Relaxed structures: R32 Ni3S2(10-11) on Pm-3m BaMoO3(100)

1 cell of Ni3S2(10-11) on 1 of BaMoO3(100), with [01-1-1] along [010]; the film is strained by +0.7% and −0.3% in the plane and −0.1% along its normal. The learned potential PET-MAD placed the film on the substrate, for up to three pairs of terminations. DFT then relaxed up to 6 Å on each side of the interface, with the rest of the substrate held and the rest of the film rigid, and the same atoms of each slab alone.

The interface (3 Ba, 3 Mo, 9 Ni, 9 O and 6 S atoms), relaxed in r2SCAN+rVV10:
30
Lattice="4.0299 0 0 0 4.0299 0 0 0 35.84" pbc="T T F"
O 2.015 2.011 6.782
Ba 0.002 4.027 6.864
O 0.001 2.013 8.775
Mo 2.015 2.013 8.792
O 2.018 4.027 8.774
O 2.017 2.016 10.827
Ba 4.027 4.026 10.83
O 2.021 0.005 12.826
O 0.004 2.021 12.827
Mo 2.02 2.023 12.84
O 2.016 2.014 14.822
Ba 0.024 0.013 14.945
O 2.056 0.02 16.753
O 0.019 2.004 16.887
Mo 2.064 2.042 16.867
Ni 3.812 1.695 18.978
S 1.761 2.619 19.208
Ni 1.794 0.609 20.06
S 3.819 0.654 21.05
Ni 2.855 2.676 21.127
Ni 3.906 1.615 23.071
S 1.875 2.613 23.124
Ni 1.868 0.591 24.096
S 3.897 0.594 25.071
Ni 2.897 2.625 25.12
Ni 3.973 1.546 27.046
S 1.934 2.583 27.119
Ni 1.916 0.583 28.142
Ni 3.084 2.658 29.007
S 3.916 0.634 29.122

The strained slab of R32 Ni3S2(10-11) alone (9 Ni and 6 S atoms), relaxed in r2SCAN+rVV10:
15
Lattice="4.0299 0 0 0 4.0299 0 0 0 24" pbc="T T F"
S 1.965 2.661 6.956
Ni 3.982 1.811 7.086
Ni 1.909 0.653 7.953
S 3.913 0.67 8.97
Ni 2.873 2.718 9.043
Ni 3.944 1.634 10.976
S 1.913 2.63 11.026
Ni 1.906 0.605 12.003
S 3.936 0.608 12.979
Ni 2.936 2.64 13.028
Ni 4.011 1.56 14.954
S 1.973 2.598 15.027
Ni 1.955 0.598 16.049
Ni 3.123 2.672 16.914
S 3.955 0.649 17.03

The interface (3 Ba, 3 Mo, 9 Ni, 9 O and 6 S atoms), relaxed in r2SCAN+rVV10:
30
Lattice="4.0299 0 0 0 4.0299 0 0 0 36" pbc="T T F"
O 0.001 2.014 6.537
O 2.017 4.027 6.535
Mo 2.016 2.017 6.622
Ba 4.028 4.029 8.491
O 2.017 2.012 8.555
O 0.001 2.014 10.572
Mo 2.015 2.015 10.584
O 2.018 4.029 10.572
O 2.017 2.007 12.558
Ba 0.002 4.021 12.621
O 0.005 1.997 14.603
Mo 2.019 1.996 14.635
O 2.019 4.014 14.607
O 2.025 2.008 16.544
Ba 0.004 3.994 16.805
S 3.938 2.036 19.423
Ni 1.925 1.184 19.542
Ni 3.878 0.032 20.41
S 1.858 0.041 21.44
Ni 0.824 2.101 21.529
Ni 1.87 0.995 23.448
S 3.869 1.99 23.497
Ni 3.859 3.996 24.475
Ni 0.859 2 25.499
S 1.858 3.999 25.45
Ni 1.934 0.921 27.425
S 3.926 1.958 27.498
Ni 3.908 3.988 28.521
Ni 1.046 2.033 29.386
S 1.878 0.009 29.502
